Relaxed structures from a DFT study of a vacancy of O in ZrO2 (P21/c)

They can include metastable forms and reference structures, such as a clean host or a free molecule. Learned potentials proposed many of the starting structures, and made any amorphous part.

A periodic cell (O95Zr48), relaxed in HSE06:
143
Lattice="-4.2917 -10.4497 -5.2508 4.2917 -10.4497 5.2508 -11.1685 5.2249 5.2802" pbc="T T T"
Zr -3.387 -10.228 -3.726
O -4.948 -9.107 -2.745
O -4.494 -11.795 -2.496
O -4.499 -6.567 -2.495
O -2.612 -14.77 -1.838
O -7.766 -9.566 -1.827
O -2.617 -9.551 -1.83
O -2.618 -4.326 -1.839
Zr -6.055 -10.679 -1.516
Zr -6.061 -5.448 -1.513
Zr -3.814 -13.287 -1.096
Zr -8.955 -8.077 -1.098
Zr -3.815 -8.06 -1.093
O -2.11 -17.384 -0.78
O -7.256 -12.167 -0.777
O -2.104 -12.162 -0.788
O -12.39 -6.943 -0.759
O -7.277 -6.922 -0.763
O -2.107 -6.936 -0.786
O -0.229 -19.629 -0.125
O -5.377 -14.407 -0.114
O -0.225 -14.403 -0.124
O -10.527 -9.151 -0.106
O -5.382 -9.181 -0.116
O -0.228 -9.18 -0.125
O -10.497 -4.023 -0.092
O -5.378 -3.956 -0.116
O -0.236 -3.952 -0.129
O -4.926 -11.722 0.135
O -4.931 -6.496 0.134
O -3.045 -13.967 0.794
O -8.2 -8.736 0.807
O -3.051 -8.734 0.797
O -13.355 -3.513 0.818
O -8.195 -3.501 0.81
O -3.048 -3.513 0.794
Zr -1.341 -18.064 1.106
Zr -6.492 -12.84 1.117
Zr -1.337 -12.838 1.098
Zr -11.64 -7.604 1.133
Zr -6.496 -7.61 1.119
Zr -1.342 -7.614 1.108
Zr -11.657 -2.386 1.131
Zr -6.491 -2.39 1.115
Zr -1.337 -2.394 1.101
Zr -4.246 -15.446 1.544
Zr 0.905 -15.449 1.524
Zr -9.396 -10.222 1.548
Zr -4.247 -10.227 1.535
Zr 0.909 -10.226 1.521
Zr -4.245 -5.002 1.536
Zr 0.91 -4.998 1.525
Zr -4.242 0.215 1.527
Zr -9.411 -4.992 1.554
O -2.536 -11.349 1.839
O -7.698 -6.121 1.849
O -2.538 -6.123 1.846
O -2.532 -0.903 1.841
O -2.546 -16.583 1.855
O -7.688 -11.349 1.855
O -12.851 -6.122 1.868
O -7.686 -0.897 1.856
O -5.805 -14.323 2.517
O -0.658 -14.332 2.503
O -10.955 -9.115 2.534
O -5.81 -9.106 2.516
O -0.657 -9.108 2.502
O -10.97 -3.874 2.529
O -5.81 -3.882 2.515
O -0.656 -3.883 2.506
O -5.803 1.339 2.507
O -0.203 -11.793 2.745
O -10.499 -6.57 2.728
O -5.368 -17.013 2.831
O -10.511 -11.795 2.775
O -5.354 -11.79 2.768
O -5.363 -6.567 2.763
O -0.211 -6.57 2.768
O -10.513 -1.338 2.779
O -5.357 -1.343 2.765
O -8.655 -14.781 3.44
O -3.469 -14.766 3.424
O -8.626 -9.555 3.44
O -3.477 -9.55 3.422
O 1.672 -9.552 3.415
O -3.48 -4.327 3.427
O -8.624 0.906 3.426
O -8.643 -4.332 3.453
Zr -6.92 -10.679 3.745
Zr -1.768 -10.671 3.73
Zr -12.078 -5.445 3.745
Zr -6.929 -5.446 3.743
Zr -1.772 -5.45 3.742
Zr -6.92 -0.217 3.744
Zr -6.936 -15.897 3.758
Zr -12.076 -10.672 3.754
Zr -12.078 -0.219 3.758
Zr -9.835 -13.287 4.173
Zr -4.666 -13.288 4.17
Zr 0.477 -13.284 4.153
Zr -9.826 -8.063 4.171
Zr -4.677 -8.062 4.163
Zr 0.476 -8.063 4.159
Zr -9.831 -2.83 4.182
Zr -4.675 -2.835 4.166
Zr -9.819 2.386 4.179
O -8.113 -12.178 4.482
O -2.965 -12.16 4.472
O 2.186 -12.163 4.461
O -8.119 -6.944 4.479
O -2.966 -6.944 4.473
O -8.121 -1.707 4.484
O -6.238 -9.19 5.146
O -1.086 -9.184 5.131
O -6.242 -3.953 5.144
O -10.944 -11.718 5.406
O -5.791 -11.737 5.4
O -0.632 -11.722 5.38
O -10.937 -6.494 5.386
O -5.793 -6.497 5.393
O -0.645 -6.497 5.413
O -10.946 -1.268 5.41
O -5.791 -1.256 5.394
O -10.941 3.956 5.404
O -3.908 -8.744 6.05
O 1.245 -8.74 6.048
O -9.071 1.697 6.047
O -9.063 -8.738 6.062
O -9.067 -3.504 6.071
O -3.912 -3.51 6.06
Zr -7.353 -7.617 6.375
Zr -2.212 -7.616 6.374
Zr -7.354 -2.387 6.375
Zr -5.107 -10.232 6.796
Zr -5.11 -5.004 6.795
O -8.551 -11.35 7.113
O -8.551 -6.124 7.109
O -3.406 -6.133 7.096
O -8.553 -0.902 7.12
O -6.668 -9.108 7.776
O -6.682 -3.882 7.772
O -6.221 -6.569 8.025
Zr -7.784 -5.448 9.003

A periodic cell (O95Zr48, charge +2), relaxed in HSE06:
143
Lattice="-4.2917 -10.4497 -5.2508 4.2917 -10.4497 5.2508 -11.1685 5.2249 5.2802" pbc="T T T"
Zr -3.374 -10.236 -3.734
O -4.947 -9.134 -2.746
O -4.497 -11.812 -2.503
O -4.499 -6.587 -2.507
O -2.636 -14.782 -1.832
O -7.791 -9.588 -1.801
O -2.595 -9.53 -1.848
O -2.627 -4.326 -1.82
Zr -6.064 -10.681 -1.538
Zr -6.079 -5.46 -1.549
Zr -3.798 -13.273 -1.095
Zr -8.981 -8.057 -1.087
Zr -3.809 -8.08 -1.112
O -7.252 -12.279 -0.873
O -2.088 -17.409 -0.788
O -2.11 -12.15 -0.777
O -7.266 -6.956 -0.788
O -12.428 -6.897 -0.741
O -2.147 -6.887 -0.721
O -0.214 -19.632 -0.123
O -5.365 -14.451 -0.128
O -0.23 -14.4 -0.12
O -10.541 -9.185 -0.095
O -5.37 -9.196 -0.125
O -0.245 -9.157 -0.12
O -5.396 -3.974 -0.113
O -10.501 -3.949 -0.102
O -0.222 -3.943 -0.123
O -4.97 -11.742 0.129
O -10.07 -6.495 0.145
O -4.947 -6.52 0.088
O -3.055 -13.95 0.799
O -8.211 -8.738 0.813
O -3.055 -8.716 0.805
O -13.328 -3.544 0.787
O -8.151 -3.52 0.809
O -3.067 -3.537 0.864
Zr -1.317 -18.076 1.102
Zr -6.491 -12.877 1.091
Zr -1.34 -12.843 1.109
Zr -11.636 -7.599 1.128
Zr -6.513 -7.646 1.106
Zr -1.346 -7.622 1.1
Zr -11.646 -2.388 1.126
Zr -6.487 -2.362 1.101
Zr -1.351 -2.402 1.107
Zr -4.277 -5.108 1.391
Zr 0.91 -15.456 1.53
Zr -4.23 -15.449 1.549
Zr -4.25 -10.235 1.535
Zr 0.902 -10.245 1.523
Zr -9.377 -4.997 1.546
Zr 0.929 -4.98 1.503
Zr -4.249 0.225 1.543
Zr -9.408 -10.212 1.573
O -2.533 -16.577 1.834
O -7.719 -11.417 1.821
O -7.712 -0.892 1.844
O -2.537 -0.893 1.83
O -2.546 -11.351 1.853
O -12.843 -6.136 1.886
O -7.64 -6.097 1.85
O -2.557 -6.03 1.98
O -5.808 -14.323 2.5
O -0.659 -14.34 2.509
O -10.965 -9.098 2.54
O -5.812 -9.116 2.506
O -0.652 -9.119 2.506
O -10.935 -3.881 2.531
O -0.688 -3.917 2.523
O -5.817 1.366 2.52
O -5.322 -6.572 2.735
O -5.441 -3.916 2.651
O -5.361 -17.001 2.761
O -10.525 -11.789 2.773
O -5.357 -11.79 2.76
O -0.208 -11.802 2.759
O -10.491 -6.557 2.774
O -0.166 -6.613 2.763
O -10.511 -1.333 2.778
O -5.419 -1.307 2.761
O -3.478 -14.768 3.419
O -8.587 -14.702 3.358
O 1.684 -9.589 3.42
O -8.619 -9.548 3.416
O -3.46 -9.517 3.41
O -8.574 -4.288 3.424
O -8.642 0.941 3.405
Zr -6.923 -15.889 3.743
Zr -6.917 -10.683 3.736
Zr -1.765 -10.661 3.729
Zr -6.981 -0.173 3.73
Zr -12.08 -10.67 3.767
Zr -6.908 -5.459 3.757
Zr -1.552 -5.548 3.78
Zr -12.065 -5.444 3.753
Zr -12.077 -0.215 3.759
Zr -9.825 -13.279 4.173
Zr -4.673 -13.276 4.168
Zr 0.475 -13.283 4.161
Zr -9.831 -8.061 4.177
Zr -4.66 -8.051 4.156
Zr 0.526 -8.122 4.174
Zr -9.826 -2.825 4.17
Zr -9.838 2.416 4.176
Zr -4.81 -2.658 4.271
O 2.185 -12.189 4.473
O -8.127 -12.14 4.5
O -2.963 -12.146 4.503
O -8.113 -6.931 4.473
O -2.983 -6.806 4.504
O -8.126 -1.692 4.5
O -6.227 -9.177 5.127
O -1.081 -9.186 5.139
O -6.287 -3.928 5.178
O -10.935 -11.717 5.405
O -5.79 -11.72 5.39
O -0.63 -11.728 5.392
O -10.941 -6.49 5.401
O -5.786 -6.486 5.379
O -0.583 -6.535 5.386
O -10.957 -1.262 5.413
O -5.797 -1.271 5.402
O -10.945 3.953 5.401
O -3.836 -3.673 5.842
O -3.893 -8.732 6.025
O 1.26 -8.755 6.059
O -9.055 -8.749 6.054
O -9.087 -3.509 6.076
O -9.05 1.712 6.054
Zr -7.359 -7.618 6.369
Zr -2.211 -7.603 6.376
Zr -7.405 -2.405 6.409
Zr -5.124 -10.214 6.773
Zr -5.11 -5.011 6.79
O -8.566 -11.375 7.145
O -3.422 -6.159 7.143
O -8.551 -6.135 7.114
O -8.563 -0.889 7.122
O -6.685 -9.102 7.768
O -6.672 -3.889 7.788
O -6.213 -6.561 8.017
Zr -7.774 -5.462 9.009

A periodic cell (O95Zr48, charge -1, net moment 1 μB), relaxed in HSE06:
143
Lattice="-4.2917 -10.4497 -5.2508 4.2917 -10.4497 5.2508 -11.1685 5.2249 5.2802" pbc="T T T"
Zr -3.387 -10.222 -3.74
O -4.951 -9.11 -2.74
O -4.495 -11.793 -2.51
O -4.498 -6.575 -2.489
O -2.623 -14.78 -1.83
O -7.769 -9.547 -1.821
O -2.618 -9.547 -1.837
O -2.621 -4.333 -1.827
Zr -6.059 -10.672 -1.519
Zr -6.06 -5.449 -1.515
Zr -3.817 -13.284 -1.101
Zr -8.97 -8.059 -1.084
Zr -3.814 -8.063 -1.093
O -2.098 -17.391 -0.79
O -7.253 -12.162 -0.782
O -2.108 -12.162 -0.79
O -12.416 -6.929 -0.772
O -7.259 -6.939 -0.774
O -2.105 -6.939 -0.785
O -0.203 -19.625 -0.107
O -5.38 -14.401 -0.117
O -0.238 -14.403 -0.128
O -10.533 -9.179 -0.106
O -5.381 -9.179 -0.113
O -0.223 -9.177 -0.126
O -10.531 -3.96 -0.105
O -5.386 -3.964 -0.109
O -0.259 -3.957 -0.124
O -4.922 -11.715 0.128
O -10.079 -6.498 0.146
O -4.929 -6.499 0.148
O -3.05 -13.959 0.794
O -8.203 -8.733 0.809
O -3.048 -8.739 0.795
O -13.338 -3.513 0.817
O -8.202 -3.518 0.804
O -3.062 -3.518 0.822
Zr -1.332 -18.076 1.097
Zr -6.492 -12.836 1.114
Zr -1.336 -12.84 1.105
Zr -11.669 -7.616 1.111
Zr -6.497 -7.614 1.122
Zr -1.335 -7.616 1.108
Zr -11.642 -2.387 1.124
Zr -6.49 -2.398 1.118
Zr -1.349 -2.388 1.089
Zr -4.241 -15.452 1.533
Zr 0.903 -15.45 1.527
Zr -9.402 -10.224 1.55
Zr -4.246 -10.226 1.536
Zr 0.925 -10.22 1.539
Zr -9.403 -5.006 1.544
Zr -4.253 -5.006 1.55
Zr 0.908 -4.993 1.519
Zr -4.244 0.22 1.535
O -2.533 -16.576 1.841
O -2.541 -11.352 1.843
O -7.683 -11.332 1.851
O -12.842 -6.116 1.861
O -7.688 -6.121 1.855
O -2.541 -6.131 1.851
O -7.684 -0.911 1.854
O -2.541 -0.899 1.856
O -5.805 -14.328 2.511
O -0.664 -14.337 2.504
O -10.966 -9.105 2.523
O -5.808 -9.104 2.515
O -0.68 -9.111 2.498
O -10.963 -3.883 2.525
O -5.811 -3.881 2.52
O -0.661 -3.885 2.507
O -5.805 1.344 2.513
O -5.355 -17.018 2.764
O -10.509 -11.789 2.78
O -5.358 -11.79 2.765
O -0.208 -11.798 2.754
O -10.516 -6.565 2.775
O -5.368 -6.568 2.793
O -0.204 -6.576 2.752
O -10.513 -1.347 2.776
O -5.355 -1.341 2.769
O -8.619 -14.766 3.438
O -3.477 -14.78 3.427
O -3.481 -9.552 3.425
O 1.658 -9.553 3.397
O -8.634 -9.549 3.443
O -8.633 -4.323 3.433
O -3.483 -4.334 3.444
O -8.627 0.893 3.43
Zr -6.93 -15.905 3.747
Zr -6.924 -10.674 3.75
Zr -1.769 -10.675 3.734
Zr -1.764 -5.452 3.736
Zr -6.936 -0.215 3.744
Zr -12.076 -10.671 3.755
Zr -6.94 -5.456 3.765
Zr -12.076 -5.446 3.754
Zr -12.078 -0.222 3.757
Zr 0.496 -8.084 4.142
Zr -9.889 2.422 4.144
Zr -9.832 -13.298 4.176
Zr -4.678 -13.287 4.166
Zr 0.483 -13.281 4.17
Zr -9.828 -8.052 4.181
Zr -4.678 -8.068 4.178
Zr -9.828 -2.833 4.175
Zr -4.674 -2.83 4.169
O -8.12 -12.159 4.486
O -2.969 -12.168 4.471
O 2.135 -12.161 4.507
O -8.131 -6.931 4.479
O -2.97 -6.937 4.478
O -8.117 -1.716 4.482
O -6.226 -9.198 5.144
O -1.083 -9.183 5.132
O -6.238 -3.96 5.141
O -10.941 -11.714 5.408
O -5.783 -11.732 5.396
O -0.65 -11.721 5.392
O -10.947 -6.494 5.407
O -0.638 -6.488 5.386
O -10.941 -1.267 5.404
O -5.79 -1.267 5.401
O -10.919 3.953 5.381
O -5.795 -6.514 5.459
O -3.885 -8.75 6.045
O 1.246 -8.739 6.047
O -9.091 -8.73 6.081
O -9.06 -3.502 6.06
O -3.914 -3.471 6.068
O -9.087 1.727 6.078
Zr -7.355 -7.628 6.427
Zr -2.192 -7.612 6.362
Zr -7.349 -2.389 6.381
Zr -5.089 -10.225 6.796
Zr -5.109 -5.005 6.791
O -8.548 -11.342 7.114
O -8.516 -6.091 7.083
O -3.401 -6.131 7.105
O -8.548 -0.893 7.111
O -6.632 -9.116 7.77
O -6.666 -3.873 7.769
Zr -7.719 -5.519 8.958

A periodic cell (O95Zr48, charge +1, net moment 1 μB), relaxed in HSE06:
143
Lattice="-4.2917 -10.4497 -5.2508 4.2917 -10.4497 5.2508 -11.1685 5.2249 5.2802" pbc="T T T"
Zr -3.376 -10.231 -3.73
O -4.944 -9.118 -2.747
O -4.494 -11.8 -2.5
O -4.495 -6.576 -2.501
O -2.619 -14.776 -1.837
O -7.778 -9.568 -1.813
O -2.603 -9.541 -1.843
O -2.621 -4.327 -1.822
Zr -6.059 -10.675 -1.529
Zr -6.066 -5.451 -1.532
Zr -3.805 -13.28 -1.098
Zr -8.97 -8.058 -1.086
Zr -3.807 -8.069 -1.103
O -2.095 -17.395 -0.789
O -7.245 -12.234 -0.842
O -2.105 -12.156 -0.782
O -12.416 -6.918 -0.753
O -7.257 -6.946 -0.782
O -2.118 -6.916 -0.758
O -0.217 -19.63 -0.127
O -5.377 -14.422 -0.129
O -0.226 -14.403 -0.124
O -10.53 -9.192 -0.1
O -5.371 -9.187 -0.121
O -0.227 -9.17 -0.125
O -10.51 -3.953 -0.105
O -5.387 -3.962 -0.117
O -0.222 -3.95 -0.123
O -4.946 -11.728 0.131
O -10.072 -6.498 0.145
O -4.928 -6.508 0.119
O -3.052 -13.956 0.794
O -8.2 -8.737 0.808
O -3.046 -8.728 0.799
O -13.337 -3.529 0.799
O -8.168 -3.517 0.807
O -3.063 -3.514 0.851
Zr -1.326 -18.068 1.102
Zr -6.484 -12.861 1.096
Zr -1.338 -12.841 1.106
Zr -11.639 -7.608 1.127
Zr -6.497 -7.628 1.109
Zr -1.339 -7.615 1.103
Zr -11.642 -2.389 1.124
Zr -6.479 -2.379 1.111
Zr -1.343 -2.394 1.112
Zr -4.236 -15.451 1.538
Zr 0.911 -15.455 1.529
Zr -4.244 -10.23 1.534
Zr 0.908 -10.235 1.524
Zr -4.253 -5.054 1.469
Zr -9.384 -4.999 1.544
Zr 0.92 -4.992 1.514
Zr -4.243 0.229 1.537
Zr -9.395 -10.223 1.555
O -2.532 -16.574 1.838
O -7.699 -11.386 1.832
O -2.538 -11.35 1.848
O -7.695 -0.899 1.849
O -2.528 -0.883 1.83
O -12.84 -6.131 1.874
O -7.661 -6.109 1.852
O -2.536 -6.082 1.9
O -5.806 -14.327 2.504
O -0.655 -14.335 2.506
O -10.959 -9.104 2.53
O -5.807 -9.108 2.51
O -0.65 -9.111 2.504
O -10.945 -3.882 2.526
O -0.666 -3.896 2.511
O -5.81 1.36 2.517
O -5.626 -3.871 2.574
O -5.355 -17.007 2.763
O -10.513 -11.792 2.768
O -5.352 -11.791 2.762
O -0.204 -11.798 2.759
O -10.498 -6.563 2.775
O -5.338 -6.562 2.758
O -0.192 -6.584 2.757
O -10.507 -1.338 2.775
O -5.38 -1.313 2.761
O -3.475 -14.772 3.42
O -8.604 -14.738 3.394
O -8.621 -9.551 3.421
O 1.681 -9.567 3.419
O -3.465 -9.53 3.417
O -8.598 -4.305 3.427
O -8.631 0.92 3.418
Zr -6.919 -15.894 3.744
Zr -6.916 -10.681 3.738
Zr -1.766 -10.667 3.732
Zr -1.672 -5.494 3.75
Zr -6.947 -0.198 3.734
Zr -12.074 -10.671 3.757
Zr -6.917 -5.459 3.754
Zr -12.068 -5.446 3.754
Zr -12.073 -0.219 3.757
Zr -9.824 -13.283 4.172
Zr -4.667 -13.28 4.166
Zr 0.476 -13.283 4.16
Zr -9.829 -8.063 4.175
Zr -4.669 -8.057 4.162
Zr 0.501 -8.084 4.162
Zr -9.824 -2.831 4.172
Zr -4.747 -2.747 4.207
Zr -9.831 2.402 4.176
O -8.121 -12.152 4.49
O -2.96 -12.154 4.488
O 2.188 -12.18 4.47
O -8.117 -6.936 4.48
O -2.99 -6.858 4.49
O -8.115 -1.702 4.493
O -6.233 -9.182 5.136
O -1.084 -9.179 5.135
O -6.257 -3.95 5.154
O -10.935 -11.718 5.403
O -5.785 -11.721 5.392
O -0.629 -11.721 5.39
O -10.939 -6.494 5.404
O -5.791 -6.496 5.392
O -0.617 -6.509 5.383
O -10.943 -1.267 5.407
O -5.768 -1.292 5.386
O -10.942 3.954 5.404
O -3.863 -3.602 5.938
O -3.896 -8.738 6.037
O -9.057 -8.746 6.059
O 1.251 -8.737 6.051
O -9.066 -3.513 6.069
O -9.052 1.71 6.059
Zr -7.356 -7.619 6.376
Zr -2.203 -7.607 6.369
Zr -7.373 -2.399 6.388
Zr -5.11 -10.223 6.784
Zr -5.105 -5.011 6.791
O -8.555 -11.361 7.129
O -8.55 -6.131 7.116
O -3.409 -6.146 7.128
O -8.553 -0.898 7.116
O -6.674 -9.106 7.772
O -6.666 -3.887 7.777
O -6.215 -6.565 8.024
Zr -7.779 -5.456 9.009

A periodic cell (O95Zr48), relaxed in HSE06:
143
Lattice="-4.2917 -10.4497 -5.2508 4.2917 -10.4497 5.2508 -11.1685 5.2249 5.2802" pbc="T T T"
Zr -3.382 -10.228 -3.726
O -4.946 -9.107 -2.747
O -4.495 -11.792 -2.494
O -4.497 -6.567 -2.498
O -2.613 -14.773 -1.838
O -7.773 -9.558 -1.818
O -2.612 -9.543 -1.835
O -2.619 -4.325 -1.83
Zr -6.061 -10.673 -1.521
Zr -6.064 -5.447 -1.516
Zr -3.812 -13.285 -1.099
Zr -8.969 -8.058 -1.085
Zr -3.816 -8.056 -1.093
O -2.107 -17.385 -0.784
O -7.239 -12.208 -0.823
O -2.107 -12.159 -0.784
O -12.42 -6.923 -0.756
O -7.266 -6.935 -0.777
O -2.114 -6.923 -0.768
O -0.223 -19.629 -0.131
O -5.381 -14.403 -0.126
O -0.225 -14.404 -0.128
O -10.534 -9.173 -0.107
O -5.375 -9.188 -0.118
O -0.229 -9.173 -0.123
O -10.524 -3.953 -0.107
O -0.227 -3.954 -0.124
O -5.395 -3.945 -0.13
O -4.933 -11.722 0.136
O -10.081 -6.493 0.147
O -4.934 -6.513 0.126
O -3.049 -13.962 0.792
O -8.2 -8.74 0.804
O -3.05 -8.724 0.805
O -13.346 -3.524 0.804
O -8.188 -3.512 0.806
O -3.062 -3.5 0.816
Zr -1.338 -18.064 1.104
Zr -6.486 -12.85 1.1
Zr -1.339 -12.839 1.103
Zr -11.644 -7.611 1.126
Zr -6.491 -7.618 1.112
Zr -1.34 -7.605 1.112
Zr -11.644 -2.389 1.123
Zr -6.481 -2.386 1.11
Zr -1.346 -2.391 1.114
Zr -4.244 -15.454 1.533
Zr 0.907 -15.454 1.526
Zr -9.4 -10.229 1.54
Zr -4.245 -10.227 1.534
Zr 0.909 -10.223 1.525
Zr -9.391 -4.999 1.544
Zr -4.234 -5.009 1.521
Zr 0.911 -5.001 1.525
Zr -4.245 0.226 1.536
O -2.536 -16.574 1.844
O -7.697 -11.373 1.84
O -2.538 -11.349 1.845
O -2.527 -0.88 1.831
O -12.845 -6.127 1.871
O -7.682 -6.118 1.852
O -2.534 -6.086 1.874
O -7.688 -0.903 1.856
O -5.809 -14.331 2.506
O -0.655 -14.332 2.5
O -10.962 -9.108 2.524
O -5.812 -9.117 2.512
O -0.657 -9.106 2.505
O -10.956 -3.883 2.526
O -5.728 -3.874 2.528
O -0.654 -3.882 2.507
O -5.808 1.348 2.515
O -5.362 -17.013 2.769
O -10.512 -11.794 2.777
O -5.357 -11.794 2.763
O -0.207 -11.793 2.755
O -10.509 -6.567 2.776
O -5.368 -6.584 2.763
O -0.213 -6.569 2.754
O -10.512 -1.343 2.776
O -5.357 -1.34 2.763
O -8.615 -14.751 3.405
O -3.48 -14.773 3.422
O -8.628 -9.553 3.431
O -3.474 -9.541 3.422
O 1.675 -9.549 3.416
O -8.614 -4.317 3.43
O -8.627 0.906 3.432
Zr -6.923 -15.895 3.744
Zr -6.922 -10.677 3.74
Zr -1.769 -10.668 3.733
Zr -6.916 -5.459 3.747
Zr -1.773 -5.442 3.734
Zr -6.918 -0.225 3.747
Zr -12.075 -10.674 3.754
Zr -12.075 -5.445 3.756
Zr -12.075 -0.221 3.756
Zr -4.656 -2.869 4.131
Zr -9.827 -13.287 4.17
Zr -4.672 -13.283 4.164
Zr 0.472 -13.283 4.153
Zr -9.828 -8.063 4.172
Zr -4.679 -8.062 4.164
Zr 0.476 -8.057 4.158
Zr -9.826 -2.836 4.175
Zr -9.829 2.391 4.177
O -8.123 -12.158 4.488
O -2.968 -12.153 4.479
O 2.186 -12.169 4.465
O -8.121 -6.937 4.484
O -2.987 -6.901 4.484
O -8.124 -1.708 4.485
O -6.24 -9.184 5.142
O -1.09 -9.177 5.134
O -6.231 -3.957 5.131
O -10.942 -11.719 5.405
O -5.788 -11.721 5.396
O -0.633 -11.715 5.383
O -10.942 -6.492 5.405
O -5.796 -6.504 5.399
O -0.633 -6.501 5.397
O -10.944 -1.268 5.406
O -5.798 -1.26 5.402
O -10.946 3.955 5.409
O -3.904 -8.742 6.048
O 1.242 -8.732 6.048
O -3.87 -3.572 5.977
O -9.062 -8.742 6.063
O -9.058 -3.517 6.06
O -9.06 1.711 6.064
Zr -7.357 -7.619 6.379
Zr -2.201 -7.611 6.367
Zr -7.349 -2.386 6.37
Zr -5.102 -10.228 6.796
Zr -5.103 -5.009 6.782
O -8.556 -11.358 7.122
O -8.555 -6.128 7.117
O -3.407 -6.141 7.119
O -8.554 -0.905 7.117
O -6.671 -9.109 7.776
O -6.664 -3.886 7.764
O -6.221 -6.568 8.027
Zr -7.787 -5.452 9.006

A periodic cell (O95Zr48, charge +1, net moment 1 μB), relaxed in HSE06:
143
Lattice="-4.2917 -10.4497 -5.2508 4.2917 -10.4497 5.2508 -11.1685 5.2249 5.2802" pbc="T T T"
Zr -3.388 -10.226 -3.728
O -4.946 -9.111 -2.746
O -4.487 -11.799 -2.5
O -4.502 -6.567 -2.497
O -2.616 -14.771 -1.837
O -7.746 -9.567 -1.847
O -2.614 -9.547 -1.834
O -2.615 -4.321 -1.848
Zr -6.033 -10.69 -1.52
Zr -6.061 -5.445 -1.513
Zr -3.815 -13.292 -1.093
Zr -8.909 -8.128 -1.131
Zr -3.816 -8.058 -1.095
O -2.114 -17.383 -0.775
O -7.256 -12.159 -0.78
O -2.103 -12.165 -0.789
O -7.291 -6.913 -0.755
O -2.11 -6.933 -0.783
O -12.322 -6.935 -0.73
O -0.23 -19.628 -0.127
O -5.38 -14.408 -0.111
O -0.223 -14.405 -0.124
O -5.387 -9.181 -0.119
O -0.233 -9.181 -0.117
O -10.52 -9.113 -0.108
O -10.478 -4.112 -0.08
O -5.377 -3.953 -0.117
O -0.213 -3.952 -0.133
O -4.924 -11.723 0.132
O -4.938 -6.497 0.132
O -3.044 -13.975 0.794
O -8.2 -8.734 0.793
O -3.058 -8.735 0.796
O -13.349 -3.527 0.802
O -8.193 -3.487 0.821
O -3.041 -3.519 0.785
Zr -1.345 -18.067 1.107
Zr -6.496 -12.837 1.11
Zr -1.337 -12.839 1.096
Zr -6.489 -7.615 1.118
Zr -1.354 -7.621 1.114
Zr -11.672 -2.383 1.138
Zr -6.482 -2.384 1.116
Zr -1.335 -2.396 1.096
Zr -11.702 -7.654 1.166
Zr -4.242 -15.447 1.546
Zr 0.899 -15.448 1.522
Zr -9.395 -10.221 1.549
Zr -4.249 -10.231 1.535
Zr 0.907 -10.226 1.521
Zr -4.242 -5 1.531
Zr 0.888 -5.016 1.539
Zr -4.238 0.201 1.506
Zr -9.367 -4.946 1.625
O -2.538 -11.352 1.837
O -2.526 -0.911 1.838
O -2.555 -16.593 1.863
O -7.692 -11.347 1.852
O -12.857 -6.13 1.876
O -7.71 -6.128 1.86
O -2.541 -6.125 1.851
O -7.688 -0.893 1.862
O -5.817 -14.325 2.518
O -0.659 -14.335 2.502
O -10.968 -9.119 2.536
O -5.813 -9.109 2.515
O -0.659 -9.109 2.505
O -10.965 -3.856 2.549
O -5.81 -3.884 2.512
O -0.662 -3.886 2.507
O -5.789 1.325 2.498
O -0.202 -11.795 2.738
O -10.498 -6.567 2.702
O -10.517 -11.788 2.773
O -5.359 -11.797 2.77
O -5.365 -6.57 2.761
O -0.213 -6.565 2.773
O -10.516 -1.321 2.787
O -5.354 -1.342 2.758
O -5.39 -17.021 2.869
O -8.659 -14.759 3.405
O -3.472 -14.765 3.425
O -8.628 -9.551 3.433
O -3.48 -9.556 3.421
O 1.67 -9.552 3.414
O -8.624 -4.301 3.45
O -3.483 -4.325 3.427
O -8.618 0.926 3.431
Zr -6.981 -15.853 3.683
Zr -6.922 -10.683 3.744
Zr -1.771 -10.674 3.723
Zr -6.909 -5.452 3.748
Zr -1.781 -5.451 3.749
Zr -12.083 -5.443 3.75
Zr -6.923 -0.211 3.739
Zr -12.084 -10.674 3.761
Zr -12.083 -0.215 3.761
Zr 0.479 -13.285 4.147
Zr -9.852 -13.272 4.173
Zr -4.667 -13.294 4.178
Zr -9.823 -8.059 4.172
Zr -4.674 -8.071 4.162
Zr 0.473 -8.065 4.159
Zr -9.847 -2.806 4.2
Zr -4.671 -2.829 4.159
Zr -9.823 2.4 4.169
O -8.115 -12.185 4.482
O -2.97 -12.164 4.473
O 2.192 -12.165 4.458
O -2.965 -6.953 4.472
O -8.124 -6.934 4.479
O -8.132 -1.689 4.49
O -6.236 -9.2 5.148
O -1.09 -9.187 5.129
O -6.245 -3.947 5.139
O -5.798 -11.76 5.407
O -10.944 -11.723 5.405
O -0.629 -11.725 5.37
O -10.934 -6.494 5.377
O -5.797 -6.495 5.386
O -0.649 -6.502 5.427
O -10.954 -1.272 5.417
O -5.798 -1.239 5.388
O -10.928 3.955 5.397
O 1.245 -8.746 6.044
O -9.06 -8.741 6.056
O -3.911 -8.743 6.054
O -9.068 -3.501 6.069
O -3.917 -3.503 6.05
O -9.081 1.711 6.07
Zr -7.357 -7.617 6.374
Zr -2.213 -7.627 6.373
Zr -7.362 -2.375 6.373
Zr -5.112 -10.235 6.799
Zr -5.136 -4.989 6.769
O -8.556 -11.356 7.114
O -8.545 -6.122 7.108
O -3.412 -6.115 7.072
O -8.562 -0.896 7.122
O -6.665 -9.096 7.781
O -6.689 -3.874 7.768
O -6.204 -6.56 8.025
Zr -7.787 -5.445 9.001
